Relaxed structures from a DFT study of Co at the Σ5 (210)[001] symmetric tilt grain boundary in fcc Rh

They can include metastable forms and reference structures, such as a clean host or a free molecule. Learned potentials proposed many of the starting structures, and made any amorphous part.

A periodic cell (CoRh149, net moment 3.6 μB), relaxed in r2SCAN with the first 25 atoms held:
150
Lattice="9.5015 -4.2492 0 0 8.4984 0 0 0 26.248" pbc="T T T"
Rh 6.651 -1.635 1.146
Rh 0.95 2.614 1.146
Rh 4.751 2.614 1.146
Rh 8.551 2.614 1.146
Rh 2.85 6.863 1.146
Rh 8.551 -3.368 1.787
Rh 2.85 0.881 1.787
Rh 6.651 0.881 1.787
Rh 0.95 5.13 1.787
Rh 4.751 5.13 1.787
Rh 8.551 -3.421 24.378
Rh 2.85 0.828 24.378
Rh 6.651 0.828 24.378
Rh 0.95 5.077 24.378
Rh 4.751 5.077 24.378
Rh 6.651 -1.704 25.025
Rh 0.95 2.545 25.025
Rh 4.751 2.545 25.025
Rh 8.551 2.545 25.025
Rh 2.85 6.794 25.025
Rh 0.95 0.021 26.214
Rh 4.751 0.021 26.214
Rh 8.551 0.021 26.214
Rh 2.85 4.27 26.214
Rh 6.651 4.27 26.214
Rh 4.751 -0.817 2.696
Rh 8.552 -0.818 2.698
Rh 2.85 3.432 2.698
Rh 6.652 3.432 2.696
Rh 0.95 7.681 2.696
Rh 6.651 -2.538 3.582
Rh 0.95 1.711 3.583
Rh 4.75 1.712 3.582
Rh 8.552 1.71 3.583
Rh 2.85 5.96 3.583
Rh 2.85 0.028 4.383
Rh 6.65 0.027 4.383
Rh 0.95 4.275 4.389
Rh 4.751 4.277 4.383
Rh 8.552 4.277 4.383
Rh 4.75 -1.676 5.253
Rh 8.551 -1.677 5.256
Rh 2.85 2.572 5.256
Rh 6.651 2.573 5.253
Rh 0.95 6.821 5.254
Rh 0.95 0.879 6.136
Rh 4.75 0.879 6.134
Rh 8.552 0.877 6.136
Rh 2.851 5.126 6.136
Rh 6.652 5.128 6.134
Rh 2.849 -0.81 6.92
Rh 6.65 -0.81 6.923
Rh 0.95 3.435 6.934
Rh 4.752 3.44 6.923
Rh 8.552 3.44 6.92
Rh 8.554 -2.507 7.812
Rh 2.849 1.742 7.811
Rh 6.653 1.743 7.803
Rh 0.951 5.991 7.804
Rh 4.75 5.992 7.802
Rh 0.95 0.042 8.679
Rh 4.746 0.041 8.673
Rh 8.553 0.036 8.681
Rh 2.849 4.285 8.681
Rh 6.657 4.291 8.673
Rh 6.651 -1.642 9.47
Rh 0.951 2.599 9.496
Rh 4.751 2.607 9.469
Rh 8.555 2.607 9.467
Rh 2.848 6.856 9.467
Rh 8.561 -3.369 10.381
Rh 2.841 0.88 10.38
Rh 6.65 0.881 10.353
Rh 0.95 5.127 10.36
Rh 4.752 5.131 10.353
Rh 4.751 -0.819 11.26
Rh 8.555 -0.822 11.285
Rh 2.847 3.427 11.284
Rh 6.651 3.43 11.26
Rh 0.95 7.683 11.278
Rh 6.646 -2.535 11.903
Rh 4.756 1.714 11.902
Rh 8.549 1.712 11.903
Rh 2.854 5.961 11.903
Rh 0.951 1.701 11.993
Rh 2.856 -0.011 13.086
Rh 6.645 -0.009 13.087
Rh 0.951 4.236 13.097
Rh 4.759 4.24 13.088
Rh 8.547 4.238 13.086
Rh 6.651 -2.597 14.268
Rh 8.548 1.649 14.269
Co 0.949 1.659 14.321
Rh 4.749 1.652 14.268
Rh 2.853 5.898 14.269
Rh 4.749 -0.865 14.905
Rh 8.564 -0.881 14.884
Rh 2.839 3.369 14.884
Rh 6.654 3.384 14.906
Rh 0.951 7.639 14.887
Rh 8.571 -3.418 15.773
Rh 2.83 0.831 15.773
Rh 6.647 0.833 15.813
Rh 0.95 5.068 15.807
Rh 4.754 5.082 15.813
Rh 6.652 -1.702 16.693
Rh 0.949 2.547 16.671
Rh 4.75 2.547 16.693
Rh 8.553 2.553 16.694
Rh 2.848 6.802 16.694
Rh 0.95 -0.011 17.48
Rh 4.751 -0.016 17.498
Rh 8.551 -0.022 17.485
Rh 2.851 4.227 17.485
Rh 6.651 4.233 17.498
Rh 8.554 -2.563 18.355
Rh 2.848 1.686 18.354
Rh 6.653 1.688 18.365
Rh 0.95 5.935 18.361
Rh 4.749 5.937 18.365
Rh 2.849 -0.866 19.242
Rh 6.649 -0.868 19.238
Rh 0.95 3.382 19.241
Rh 4.752 3.381 19.238
Rh 8.553 3.383 19.242
Rh 0.95 0.822 20.025
Rh 4.75 0.82 20.031
Rh 8.55 0.819 20.026
Rh 2.852 5.068 20.026
Rh 6.652 5.069 20.031
Rh 4.75 -1.732 20.915
Rh 8.55 -1.732 20.912
Rh 2.852 2.517 20.911
Rh 6.652 2.517 20.915
Rh 0.95 6.766 20.913
Rh 2.85 -0.03 21.784
Rh 6.651 -0.031 21.783
Rh 0.95 4.217 21.779
Rh 4.75 4.218 21.783
Rh 8.552 4.219 21.784
Rh 6.651 -2.597 22.581
Rh 0.95 1.652 22.581
Rh 4.751 1.653 22.581
Rh 8.552 1.652 22.58
Rh 2.85 5.901 22.58
Rh 4.751 -0.871 23.472
Rh 8.552 -0.872 23.469
Rh 2.851 3.377 23.469
Rh 6.651 3.378 23.471
Rh 0.951 7.627 23.471

A periodic cell (CoRh149, net moment 3.6 μB), relaxed in r2SCAN with the first 25 atoms held:
150
Lattice="9.5015 -4.2492 0 0 8.4984 0 0 0 26.248" pbc="T T T"
Rh 6.651 -1.635 1.146
Rh 0.95 2.614 1.146
Rh 4.751 2.614 1.146
Rh 8.551 2.614 1.146
Rh 2.85 6.863 1.146
Rh 8.551 -3.368 1.787
Rh 2.85 0.881 1.787
Rh 6.651 0.881 1.787
Rh 0.95 5.13 1.787
Rh 4.751 5.13 1.787
Rh 8.551 -3.421 24.378
Rh 2.85 0.828 24.378
Rh 6.651 0.828 24.378
Rh 0.95 5.077 24.378
Rh 4.751 5.077 24.378
Rh 6.651 -1.704 25.025
Rh 0.95 2.545 25.025
Rh 4.751 2.545 25.025
Rh 8.551 2.545 25.025
Rh 2.85 6.794 25.025
Rh 0.95 0.021 26.214
Rh 4.751 0.021 26.214
Rh 8.551 0.021 26.214
Rh 2.85 4.27 26.214
Rh 6.651 4.27 26.214
Rh 4.751 -0.817 2.695
Rh 8.552 -0.818 2.698
Rh 2.851 3.431 2.697
Rh 6.651 3.432 2.696
Rh 0.95 7.68 2.696
Rh 6.65 -2.539 3.581
Rh 0.95 1.709 3.581
Rh 4.751 1.711 3.581
Rh 8.552 1.71 3.582
Rh 2.85 5.959 3.582
Rh 2.85 0.027 4.383
Rh 6.651 0.026 4.383
Rh 0.95 4.274 4.388
Rh 4.75 4.275 4.383
Rh 8.552 4.276 4.383
Rh 4.75 -1.678 5.252
Rh 8.549 -1.678 5.256
Rh 2.851 2.571 5.256
Rh 6.651 2.572 5.252
Rh 0.95 6.821 5.254
Rh 0.951 0.878 6.138
Rh 4.75 0.877 6.131
Rh 8.551 0.875 6.136
Rh 2.852 5.124 6.136
Rh 6.652 5.126 6.131
Rh 2.848 -0.811 6.922
Rh 6.649 -0.814 6.926
Rh 0.95 3.435 6.925
Rh 4.752 3.436 6.925
Rh 8.553 3.438 6.921
Rh 8.555 -2.512 7.812
Rh 2.849 1.738 7.812
Rh 6.654 1.739 7.8
Rh 0.951 5.988 7.805
Rh 4.749 5.988 7.8
Rh 0.95 0.04 8.685
Rh 4.751 0.035 8.666
Rh 8.551 0.029 8.68
Rh 2.851 4.279 8.68
Rh 6.652 4.284 8.666
Rh 6.652 -1.652 9.47
Rh 0.95 2.598 9.495
Rh 4.751 2.597 9.47
Rh 8.553 2.603 9.469
Rh 2.849 6.853 9.469
Rh 8.569 -3.372 10.392
Rh 2.833 0.877 10.392
Rh 6.646 0.881 10.351
Rh 0.95 5.116 10.36
Rh 4.756 5.13 10.35
Rh 4.749 -0.821 11.258
Rh 8.561 -0.836 11.277
Rh 2.842 3.414 11.277
Rh 6.653 3.428 11.258
Rh 0.951 7.681 11.275
Co 0.951 1.704 11.844
Rh 6.651 -2.542 11.902
Rh 4.75 1.707 11.902
Rh 8.548 1.702 11.9
Rh 2.854 5.951 11.9
Rh 2.861 -0.018 13.091
Rh 6.645 -0.011 13.09
Rh 0.951 4.224 13.077
Rh 4.759 4.239 13.09
Rh 8.542 4.231 13.091
Rh 0.949 1.657 14.174
Rh 6.646 -2.592 14.269
Rh 4.754 1.658 14.268
Rh 8.548 1.657 14.266
Rh 2.852 5.906 14.266
Rh 4.752 -0.865 14.906
Rh 8.555 -0.867 14.88
Rh 2.848 3.382 14.88
Rh 6.651 3.384 14.906
Rh 0.951 7.64 14.885
Rh 8.562 -3.416 15.786
Rh 2.839 0.833 15.786
Rh 6.65 0.833 15.813
Rh 0.95 5.079 15.805
Rh 4.751 5.082 15.813
Rh 6.651 -1.694 16.695
Rh 0.95 2.547 16.669
Rh 4.75 2.556 16.695
Rh 8.554 2.556 16.696
Rh 2.847 6.805 16.696
Rh 0.95 -0.01 17.486
Rh 4.745 -0.011 17.492
Rh 8.553 -0.016 17.485
Rh 2.849 4.233 17.485
Rh 6.657 4.239 17.492
Rh 8.553 -2.56 18.356
Rh 2.848 1.689 18.356
Rh 6.652 1.69 18.364
Rh 0.95 5.938 18.362
Rh 4.75 5.939 18.364
Rh 2.849 -0.865 19.245
Rh 6.649 -0.865 19.242
Rh 0.95 3.38 19.232
Rh 4.752 3.384 19.242
Rh 8.552 3.384 19.245
Rh 0.95 0.821 20.028
Rh 4.75 0.822 20.029
Rh 8.551 0.82 20.027
Rh 2.851 5.069 20.027
Rh 6.652 5.071 20.029
Rh 4.751 -1.731 20.915
Rh 8.552 -1.732 20.912
Rh 2.851 2.518 20.912
Rh 6.651 2.518 20.915
Rh 0.95 6.767 20.914
Rh 2.85 -0.03 21.785
Rh 6.65 -0.03 21.784
Rh 0.95 4.218 21.779
Rh 4.751 4.219 21.784
Rh 8.552 4.22 21.785
Rh 6.651 -2.596 22.581
Rh 0.95 1.653 22.58
Rh 4.751 1.653 22.581
Rh 8.552 1.652 22.58
Rh 2.851 5.902 22.58
Rh 4.751 -0.871 23.472
Rh 8.552 -0.872 23.469
Rh 2.851 3.377 23.47
Rh 6.652 3.378 23.471
Rh 0.95 7.627 23.471

A periodic cell (CoRh149, net moment 3.3 μB), relaxed in r2SCAN with the first 25 atoms held:
150
Lattice="9.5015 -4.2492 0 0 8.4984 0 0 0 26.248" pbc="T T T"
Rh 6.651 -1.635 1.146
Rh 0.95 2.614 1.146
Rh 4.751 2.614 1.146
Rh 8.551 2.614 1.146
Rh 2.85 6.863 1.146
Rh 8.551 -3.368 1.787
Rh 2.85 0.881 1.787
Rh 6.651 0.881 1.787
Rh 0.95 5.13 1.787
Rh 4.751 5.13 1.787
Rh 8.551 -3.421 24.378
Rh 2.85 0.828 24.378
Rh 6.651 0.828 24.378
Rh 0.95 5.077 24.378
Rh 4.751 5.077 24.378
Rh 6.651 -1.704 25.025
Rh 0.95 2.545 25.025
Rh 4.751 2.545 25.025
Rh 8.551 2.545 25.025
Rh 2.85 6.794 25.025
Rh 0.95 0.021 26.214
Rh 4.751 0.021 26.214
Rh 8.551 0.021 26.214
Rh 2.85 4.27 26.214
Rh 6.651 4.27 26.214
Rh 4.751 -0.816 2.693
Rh 8.55 -0.816 2.696
Rh 2.852 3.433 2.696
Rh 6.651 3.433 2.693
Rh 0.95 7.683 2.695
Rh 6.651 -2.538 3.578
Rh 0.95 1.715 3.582
Rh 4.75 1.711 3.578
Rh 8.55 1.711 3.58
Rh 2.851 5.961 3.58
Rh 2.849 0.029 4.381
Rh 6.65 0.027 4.385
Rh 0.95 4.278 4.38
Rh 4.751 4.276 4.385
Rh 8.552 4.278 4.381
Rh 4.748 -1.676 5.247
Rh 6.652 2.573 5.247
Rh 8.552 -1.677 5.255
Rh 2.849 2.573 5.254
Rh 0.949 6.822 5.252
Rh 0.95 0.884 6.136
Rh 4.754 0.876 6.122
Rh 8.551 0.873 6.133
Rh 2.851 5.123 6.133
Rh 6.648 5.125 6.122
Rh 2.849 -0.81 6.918
Rh 6.652 -0.814 6.917
Rh 0.95 3.436 6.943
Rh 4.75 3.435 6.917
Rh 8.553 3.439 6.918
Rh 8.565 -2.503 7.811
Rh 2.838 1.747 7.81
Rh 6.649 1.748 7.794
Rh 0.951 5.983 7.801
Rh 4.755 5.997 7.794
Rh 4.749 0.043 8.664
Rh 8.564 0.026 8.675
Rh 0.951 0.057 8.673
Rh 2.838 4.274 8.675
Rh 6.654 4.292 8.664
Co 0.951 2.62 9.45
Rh 6.655 -1.642 9.458
Rh 4.747 2.607 9.458
Rh 8.552 2.608 9.46
Rh 2.85 6.857 9.46
Rh 8.561 -3.354 10.342
Rh 2.841 0.894 10.342
Rh 6.652 0.88 10.345
Rh 0.95 5.109 10.345
Rh 4.749 5.13 10.345
Rh 8.558 -0.825 11.24
Rh 2.844 3.425 11.24
Rh 4.753 -0.821 11.255
Rh 6.649 3.428 11.255
Rh 0.95 7.691 11.251
Rh 6.647 -2.535 11.896
Rh 0.95 1.734 11.862
Rh 4.755 1.714 11.896
Rh 8.552 1.709 11.893
Rh 2.85 5.958 11.893
Rh 2.856 -0.013 13.087
Rh 6.653 -0.008 13.092
Rh 0.951 4.237 13.078
Rh 4.751 4.241 13.092
Rh 8.548 4.236 13.087
Rh 0.95 1.65 14.247
Rh 6.65 -2.606 14.265
Rh 4.751 1.643 14.265
Rh 8.551 1.648 14.264
Rh 2.85 5.897 14.264
Rh 4.752 -0.875 14.902
Rh 8.551 -0.873 14.898
Rh 2.853 3.376 14.898
Rh 6.651 3.375 14.902
Rh 0.951 7.628 14.899
Rh 8.553 -3.424 15.806
Rh 2.848 0.825 15.806
Rh 6.652 0.825 15.812
Rh 0.95 5.075 15.809
Rh 4.75 5.075 15.812
Rh 6.651 -1.702 16.696
Rh 0.95 2.543 16.685
Rh 4.75 2.547 16.696
Rh 8.552 2.548 16.698
Rh 2.85 6.797 16.698
Rh 0.951 -0.019 17.494
Rh 4.75 -0.018 17.496
Rh 8.553 -0.02 17.494
Rh 2.85 4.229 17.494
Rh 6.652 4.231 17.496
Rh 8.552 -2.565 18.364
Rh 2.85 1.684 18.364
Rh 6.651 1.684 18.366
Rh 0.95 5.933 18.366
Rh 4.75 5.934 18.366
Rh 2.85 -0.87 19.247
Rh 6.651 -0.87 19.246
Rh 0.95 3.378 19.244
Rh 4.751 3.379 19.246
Rh 8.552 3.379 19.247
Rh 0.95 0.817 20.032
Rh 4.751 0.818 20.032
Rh 8.552 0.817 20.032
Rh 2.851 5.066 20.032
Rh 6.652 5.067 20.032
Rh 4.751 -1.734 20.917
Rh 8.552 -1.735 20.916
Rh 2.851 2.515 20.916
Rh 6.651 2.515 20.917
Rh 0.951 6.764 20.917
Rh 2.85 -0.032 21.786
Rh 6.651 -0.032 21.786
Rh 0.95 4.217 21.786
Rh 4.751 4.217 21.786
Rh 8.551 4.217 21.786
Rh 6.651 -2.598 22.582
Rh 0.951 1.651 22.582
Rh 4.751 1.651 22.582
Rh 8.552 1.651 22.582
Rh 2.851 5.9 22.582
Rh 4.751 -0.872 23.473
Rh 8.552 -0.872 23.472
Rh 2.851 3.377 23.472
Rh 6.651 3.377 23.472
Rh 0.95 7.626 23.472

A periodic cell (CoRh149, net moment 3.4 μB), relaxed in r2SCAN with the first 25 atoms held:
150
Lattice="9.5015 -4.2492 0 0 8.4984 0 0 0 26.248" pbc="T T T"
Rh 6.651 -1.635 1.146
Rh 0.95 2.614 1.146
Rh 4.751 2.614 1.146
Rh 8.551 2.614 1.146
Rh 2.85 6.863 1.146
Rh 8.551 -3.368 1.787
Rh 2.85 0.881 1.787
Rh 6.651 0.881 1.787
Rh 0.95 5.13 1.787
Rh 4.751 5.13 1.787
Rh 8.551 -3.421 24.378
Rh 2.85 0.828 24.378
Rh 6.651 0.828 24.378
Rh 0.95 5.077 24.378
Rh 4.751 5.077 24.378
Rh 6.651 -1.704 25.025
Rh 0.95 2.545 25.025
Rh 4.751 2.545 25.025
Rh 8.551 2.545 25.025
Rh 2.85 6.794 25.025
Rh 0.95 0.021 26.214
Rh 4.751 0.021 26.214
Rh 8.551 0.021 26.214
Rh 2.85 4.27 26.214
Rh 6.651 4.27 26.214
Rh 4.751 -0.818 2.695
Rh 8.552 -0.818 2.695
Rh 2.851 3.431 2.695
Rh 6.651 3.431 2.695
Rh 0.95 7.68 2.695
Rh 6.651 -2.54 3.58
Rh 0.95 1.709 3.58
Rh 4.751 1.709 3.58
Rh 8.551 1.709 3.58
Rh 2.85 5.958 3.58
Rh 2.85 0.025 4.381
Rh 6.651 0.025 4.381
Rh 0.95 4.274 4.381
Rh 4.75 4.274 4.381
Rh 8.551 4.274 4.381
Rh 4.75 -1.68 5.25
Rh 8.551 -1.68 5.251
Rh 2.85 2.569 5.251
Rh 6.65 2.569 5.25
Rh 0.949 6.818 5.251
Rh 0.95 0.874 6.131
Rh 4.751 0.875 6.131
Rh 8.552 0.874 6.131
Rh 2.85 5.123 6.131
Rh 6.651 5.124 6.131
Rh 2.85 -0.815 6.918
Rh 6.651 -0.815 6.918
Rh 0.95 3.433 6.92
Rh 4.751 3.434 6.919
Rh 8.551 3.434 6.917
Rh 8.553 -2.513 7.802
Rh 2.85 1.737 7.802
Rh 6.652 1.737 7.8
Rh 0.951 5.986 7.801
Rh 4.751 5.986 7.8
Rh 0.95 0.033 8.671
Rh 4.75 0.034 8.669
Rh 8.553 0.032 8.671
Rh 2.849 4.281 8.672
Rh 6.652 4.283 8.669
Rh 6.651 -1.651 9.467
Rh 0.95 2.595 9.478
Rh 4.751 2.599 9.468
Rh 8.552 2.599 9.466
Rh 2.85 6.848 9.466
Rh 8.552 -3.377 10.359
Rh 2.849 0.873 10.359
Rh 6.651 0.873 10.354
Rh 0.95 5.123 10.357
Rh 4.75 5.122 10.354
Rh 4.751 -0.829 11.262
Rh 8.55 -0.828 11.266
Rh 2.852 3.421 11.266
Rh 6.651 3.42 11.262
Rh 0.95 7.672 11.265
Rh 6.651 -2.551 11.905
Rh 0.95 1.701 11.921
Rh 4.751 1.698 11.905
Rh 8.551 1.703 11.906
Rh 2.851 5.952 11.906
Rh 2.855 -0.009 13.091
Rh 6.652 -0.009 13.084
Rh 0.951 4.234 13.098
Rh 4.752 4.241 13.085
Rh 8.548 4.239 13.09
Rh 6.647 -2.591 14.275
Rh 0.95 1.681 14.307
Rh 4.753 1.659 14.275
Rh 8.551 1.654 14.277
Rh 2.849 5.904 14.277
Rh 4.753 -0.867 14.909
Rh 8.56 -0.87 14.926
Rh 2.844 3.38 14.925
Rh 6.649 3.382 14.909
Rh 0.951 7.646 14.913
Rh 8.561 -3.403 15.824
Rh 2.841 0.846 15.824
Rh 6.652 0.832 15.82
Rh 0.95 5.06 15.82
Rh 4.75 5.081 15.82
Rh 6.655 -1.693 16.706
Co 0.95 2.567 16.714
Rh 4.747 2.555 16.707
Rh 8.552 2.557 16.703
Rh 2.849 6.805 16.703
Rh 0.951 0.004 17.492
Rh 4.749 -0.01 17.501
Rh 8.564 -0.027 17.491
Rh 2.838 4.223 17.491
Rh 6.654 4.24 17.501
Rh 8.565 -2.555 18.356
Rh 2.837 1.694 18.356
Rh 6.648 1.695 18.373
Rh 0.95 5.93 18.366
Rh 4.755 5.944 18.373
Rh 2.849 -0.866 19.247
Rh 6.652 -0.87 19.247
Rh 0.95 3.381 19.222
Rh 4.75 3.379 19.247
Rh 8.553 3.384 19.247
Rh 0.951 0.827 20.027
Rh 4.754 0.819 20.04
Rh 8.551 0.816 20.03
Rh 2.851 5.066 20.03
Rh 6.648 5.068 20.04
Rh 4.749 -1.731 20.921
Rh 8.553 -1.731 20.913
Rh 2.849 2.518 20.913
Rh 6.653 2.518 20.921
Rh 0.95 6.767 20.916
Rh 2.849 -0.028 21.786
Rh 6.65 -0.031 21.782
Rh 0.95 4.22 21.787
Rh 4.751 4.219 21.782
Rh 8.552 4.221 21.786
Rh 6.652 -2.597 22.584
Rh 0.95 1.657 22.58
Rh 4.75 1.653 22.584
Rh 8.551 1.653 22.582
Rh 2.852 5.903 22.582
Rh 4.751 -0.87 23.474
Rh 8.551 -0.87 23.472
Rh 2.852 3.379 23.472
Rh 6.651 3.379 23.474
Rh 0.951 7.629 23.472

A periodic cell (CoRh149, net moment 3.8 μB), relaxed in r2SCAN with the first 25 atoms held:
150
Lattice="9.5015 -4.2492 0 0 8.4984 0 0 0 26.248" pbc="T T T"
Rh 6.651 -1.635 1.146
Rh 0.95 2.614 1.146
Rh 4.751 2.614 1.146
Rh 8.551 2.614 1.146
Rh 2.85 6.863 1.146
Rh 8.551 -3.368 1.787
Rh 2.85 0.881 1.787
Rh 6.651 0.881 1.787
Rh 0.95 5.13 1.787
Rh 4.751 5.13 1.787
Rh 8.551 -3.421 24.378
Rh 2.85 0.828 24.378
Rh 6.651 0.828 24.378
Rh 0.95 5.077 24.378
Rh 4.751 5.077 24.378
Rh 6.651 -1.704 25.025
Rh 0.95 2.545 25.025
Rh 4.751 2.545 25.025
Rh 8.551 2.545 25.025
Rh 2.85 6.794 25.025
Rh 0.95 0.021 26.214
Rh 4.751 0.021 26.214
Rh 8.551 0.021 26.214
Rh 2.85 4.27 26.214
Rh 6.651 4.27 26.214
Rh 4.751 -0.817 2.694
Rh 8.551 -0.817 2.695
Rh 2.851 3.432 2.695
Rh 6.651 3.432 2.695
Rh 0.95 7.681 2.694
Rh 6.651 -2.538 3.58
Rh 0.95 1.711 3.58
Rh 4.751 1.711 3.58
Rh 8.551 1.711 3.58
Rh 2.85 5.96 3.58
Rh 2.85 0.027 4.38
Rh 6.65 0.027 4.38
Rh 0.95 4.276 4.381
Rh 4.75 4.276 4.381
Rh 8.551 4.276 4.38
Rh 4.75 -1.677 5.25
Rh 8.551 -1.677 5.25
Rh 2.85 2.572 5.251
Rh 6.65 2.572 5.25
Rh 0.95 6.822 5.25
Rh 0.95 0.878 6.13
Rh 4.751 0.878 6.13
Rh 8.552 0.878 6.13
Rh 2.851 5.127 6.131
Rh 6.651 5.127 6.13
Rh 2.85 -0.81 6.916
Rh 6.651 -0.811 6.916
Rh 0.95 3.438 6.918
Rh 4.75 3.438 6.918
Rh 8.551 3.438 6.916
Rh 8.552 -2.508 7.801
Rh 2.851 1.741 7.802
Rh 6.652 1.741 7.801
Rh 0.95 5.991 7.8
Rh 4.752 5.991 7.8
Rh 0.951 0.039 8.67
Rh 4.751 0.039 8.67
Rh 8.551 0.038 8.67
Rh 2.851 4.287 8.671
Rh 6.652 4.288 8.67
Rh 6.653 -1.645 9.464
Rh 0.949 2.605 9.467
Rh 4.752 2.605 9.467
Rh 8.55 2.604 9.464
Rh 2.85 6.854 9.465
Rh 8.553 -3.371 10.359
Rh 2.85 0.876 10.361
Rh 6.649 0.878 10.358
Rh 0.949 5.128 10.354
Rh 4.751 5.128 10.355
Rh 4.753 -0.824 11.261
Rh 8.555 -0.823 11.264
Rh 2.85 3.424 11.264
Rh 6.647 3.426 11.264
Rh 0.948 7.675 11.261
Rh 6.651 -2.537 11.905
Rh 0.954 1.707 11.913
Rh 4.747 1.707 11.913
Rh 8.552 1.712 11.905
Rh 2.85 5.956 11.903
Rh 2.852 -0.025 13.097
Rh 6.653 -0.005 13.09
Rh 0.953 4.234 13.097
Rh 4.751 4.233 13.097
Rh 8.551 4.244 13.09
Rh 6.649 -2.602 14.274
Rh 0.989 1.629 14.292
Rh 4.711 1.629 14.292
Rh 8.552 1.647 14.274
Rh 2.85 5.894 14.273
Rh 4.734 -0.862 14.92
Rh 8.555 -0.878 14.904
Rh 2.85 3.364 14.916
Rh 6.648 3.371 14.905
Rh 0.968 7.637 14.921
Rh 8.56 -3.426 15.81
Co 2.851 0.804 15.798
Rh 6.642 0.823 15.81
Rh 0.95 5.071 15.815
Rh 4.75 5.07 15.816
Rh 6.653 -1.703 16.702
Rh 0.966 2.535 16.698
Rh 4.735 2.535 16.698
Rh 8.55 2.547 16.702
Rh 2.851 6.818 16.69
Rh 0.964 -0.014 17.491
Rh 4.738 -0.015 17.491
Rh 8.552 -0.019 17.495
Rh 2.851 4.22 17.503
Rh 6.651 4.23 17.496
Rh 8.553 -2.569 18.366
Rh 2.851 1.682 18.353
Rh 6.65 1.681 18.366
Rh 0.953 5.933 18.364
Rh 4.748 5.933 18.364
Rh 2.85 -0.866 19.243
Rh 6.651 -0.87 19.248
Rh 0.95 3.377 19.249
Rh 4.75 3.377 19.248
Rh 8.551 3.379 19.248
Rh 0.951 0.819 20.03
Rh 4.751 0.819 20.03
Rh 8.552 0.818 20.034
Rh 2.851 5.065 20.032
Rh 6.651 5.067 20.034
Rh 4.75 -1.733 20.915
Rh 8.549 -1.734 20.913
Rh 2.851 2.518 20.926
Rh 6.654 2.516 20.913
Rh 0.952 6.766 20.915
Rh 2.85 -0.029 21.785
Rh 6.652 -0.032 21.788
Rh 0.948 4.218 21.787
Rh 4.753 4.218 21.787
Rh 8.55 4.218 21.787
Rh 6.651 -2.597 22.584
Rh 0.948 1.651 22.583
Rh 4.754 1.652 22.583
Rh 8.553 1.652 22.584
Rh 2.851 5.903 22.582
Rh 4.751 -0.871 23.473
Rh 8.552 -0.872 23.472
Rh 2.851 3.375 23.468
Rh 6.652 3.377 23.472
Rh 0.95 7.627 23.472
